Relaxed structures: P63/mmc Ti2AlN(0001) on Pbcn BiVO4(001)

8 cells of Ti2AlN(0001) on 1 of BiVO4(001), with [1-100] along [100]; the film is strained by +0.2% and −2.7% in the plane and +0.8% along its normal. The learned potential PET-MAD placed the film on the substrate, for up to three pairs of terminations. DFT then relaxed up to 6 Å on each side of the interface, with the rest of the substrate held and the rest of the film rigid, and the same atoms of each slab alone.

The interface (16 Al, 14 Bi, 16 N, 56 O, 32 Ti and 14 V atoms), relaxed in r2SCAN+rVV10:
148
Lattice="5.0138 0 0 0 11.925 0 0 0 44.8" pbc="T T F"
O 0.518 3.656 6.988
O 1.986 9.62 6.988
O 4.021 5.944 7.307
O 3.493 11.914 7.311
V 4.989 4.732 8.073
V 2.53 10.696 8.074
Bi 4.909 1.335 8.283
Bi 2.611 7.294 8.282
O 1.387 5.548 8.888
O 1.118 11.508 8.893
O 4.153 3.76 9.241
O 3.367 9.725 9.241
O 1.723 2.328 9.773
O 0.782 8.289 9.771
O 3.84 0.531 10.013
O 3.684 6.488 10.008
Bi 2.537 4.543 10.755
Bi 4.986 10.506 10.751
V 2.498 1.334 10.88
V 0.007 7.296 10.879
O 1.264 0.426 11.704
O 1.243 6.39 11.702
O 3.213 2.396 11.961
O 4.304 8.357 11.958
O 0.726 3.663 12.367
O 1.78 9.624 12.368
O 3.735 5.558 12.58
O 3.786 11.52 12.58
Bi 0 1.413 13.456
V 0 4.702 13.456
Bi 2.507 7.375 13.456
V 2.507 10.665 13.456
O 1.279 5.558 14.332
O 1.228 11.52 14.332
O 4.276 3.655 14.557
O 3.244 9.617 14.557
O 1.769 2.308 14.984
O 0.737 8.27 14.984
O 3.786 0.405 15.209
O 3.735 6.367 15.209
V 2.507 1.26 16.085
Bi 2.507 4.55 16.085
V 0 7.223 16.085
Bi 0 10.512 16.085
O 1.228 0.405 16.961
O 1.279 6.367 16.961
O 3.244 2.308 17.185
O 4.276 8.27 17.185
O 0.737 3.655 17.613
O 1.769 9.617 17.613
O 3.735 5.558 17.837
O 3.786 11.52 17.837
Bi 0 1.413 18.713
V 0 4.702 18.713
Bi 2.507 7.375 18.713
V 2.507 10.665 18.713
O 1.21 5.612 19.573
O 1.312 11.561 19.655
O 3.237 9.613 19.786
O 4.264 3.705 19.854
O 1.756 2.243 20.2
O 3.967 0.467 20.519
O 0.848 8.09 20.504
O 3.554 6.434 20.568
Bi 2.43 4.473 21.247
V 2.644 1.287 21.289
V 4.905 7.113 21.473
Bi 0.252 10.564 21.559
O 3.257 2.468 22.297
O 1.609 0.294 22.384
O 0.588 5.734 22.363
O 4.246 8.2 22.637
O 1.823 9.84 23.116
O 3.114 5.418 23.153
O 4.099 11.637 23.161
Bi 2.248 7.761 23.59
V 2.634 11.307 23.936
Bi 0.893 2.13 24.05
V 4.593 5.186 24.003
O 1.035 4.49 24.983
O 0.109 6.803 25.198
O 3.509 9.95 25.175
O 3.674 3.881 25.276
O 1.079 11.21 25.257
Ti 4.266 8.341 26.307
Ti 1.815 0.826 26.444
Ti 1.987 3.818 26.445
Ti 4.405 11.251 26.396
Ti 4.314 2.364 26.522
Ti 4.437 5.285 26.451
Ti 1.771 6.852 26.481
Ti 1.891 9.841 26.462
N 3.529 0.845 27.623
N 1.02 2.357 27.649
N 3.538 6.834 27.575
N 0.991 8.326 27.578
N 1.054 5.331 27.673
N 3.528 9.815 27.702
N 1.029 11.284 27.741
N 3.558 3.829 27.798
Ti 0.191 0.86 28.818
Ti 2.693 2.325 28.848
Ti 0.239 3.843 28.829
Ti 2.716 5.359 28.826
Ti 0.179 6.847 28.795
Ti 2.69 8.31 28.797
Ti 0.196 9.774 28.811
Ti 2.721 11.306 28.821
Al 1.897 0.86 31.072
Al 4.404 2.351 31.072
Al 1.897 3.841 31.072
Al 4.404 5.332 31.072
Al 1.897 6.823 31.072
Al 4.404 8.313 31.072
Al 1.897 9.804 31.072
Al 4.404 11.294 31.072
Ti 0.218 0.858 33.287
Ti 2.725 2.349 33.287
Ti 0.218 3.839 33.287
Ti 2.725 5.33 33.287
Ti 0.218 6.821 33.287
Ti 2.725 8.311 33.287
Ti 0.218 9.802 33.287
Ti 2.725 11.292 33.287
N 3.555 0.858 34.465
N 1.048 2.348 34.465
N 3.555 3.839 34.465
N 1.048 5.33 34.465
N 3.555 6.82 34.465
N 1.048 8.311 34.465
N 3.555 9.801 34.465
N 1.048 11.292 34.465
Ti 1.881 0.856 35.645
Ti 4.388 2.346 35.645
Ti 1.881 3.837 35.645
Ti 4.388 5.328 35.645
Ti 1.881 6.818 35.645
Ti 4.388 8.309 35.645
Ti 1.881 9.8 35.645
Ti 4.388 11.29 35.645
Al 0.201 0.854 37.883
Al 2.708 2.345 37.883
Al 0.201 3.835 37.883
Al 2.708 5.326 37.883
Al 0.201 6.817 37.883
Al 2.708 8.307 37.883
Al 0.201 9.798 37.883
Al 2.708 11.289 37.883

The strained slab of P63/mmc Ti2AlN(0001) alone (16 Al, 16 N and 32 Ti atoms), relaxed in r2SCAN+rVV10:
64
Lattice="5.0138 0 0 0 11.925 0 0 0 25.6" pbc="T T F"
Ti 1.857 0.817 7.107
Ti 4.364 2.308 7.107
Ti 1.857 3.799 7.107
Ti 4.364 5.289 7.107
Ti 1.857 6.78 7.107
Ti 4.364 8.27 7.107
Ti 1.857 9.761 7.107
Ti 4.364 11.251 7.107
N 3.53 0.817 8.257
N 1.023 2.308 8.257
N 3.53 3.799 8.257
N 1.023 5.289 8.257
N 3.53 6.78 8.257
N 1.023 8.27 8.257
N 3.53 9.761 8.257
N 1.023 11.252 8.257
Ti 0.188 0.817 9.432
Ti 2.695 2.308 9.432
Ti 0.188 3.799 9.432
Ti 2.695 5.289 9.432
Ti 0.188 6.78 9.432
Ti 2.695 8.271 9.432
Ti 0.188 9.761 9.432
Ti 2.695 11.252 9.432
Al 1.883 0.819 11.681
Al 4.39 2.31 11.681
Al 1.883 3.8 11.681
Al 4.39 5.291 11.681
Al 1.883 6.782 11.681
Al 4.39 8.272 11.681
Al 1.883 9.763 11.681
Al 4.39 11.253 11.681
Ti 0.203 0.817 13.897
Ti 2.71 2.308 13.897
Ti 0.203 3.798 13.897
Ti 2.71 5.289 13.897
Ti 0.203 6.779 13.897
Ti 2.71 8.27 13.897
Ti 0.203 9.761 13.897
Ti 2.71 11.251 13.897
N 3.541 0.817 15.075
N 1.034 2.307 15.075
N 3.541 3.798 15.075
N 1.034 5.288 15.075
N 3.541 6.779 15.075
N 1.034 8.27 15.075
N 3.541 9.76 15.075
N 1.034 11.251 15.075
Ti 1.866 0.815 16.255
Ti 4.373 2.305 16.255
Ti 1.866 3.796 16.255
Ti 4.373 5.287 16.255
Ti 1.866 6.777 16.255
Ti 4.373 8.268 16.255
Ti 1.866 9.758 16.255
Ti 4.373 11.249 16.255
Al 0.186 0.813 18.493
Al 2.693 2.304 18.493
Al 0.186 3.794 18.493
Al 2.693 5.285 18.493
Al 0.186 6.776 18.493
Al 2.693 8.266 18.493
Al 0.186 9.757 18.493
Al 2.693 11.247 18.493
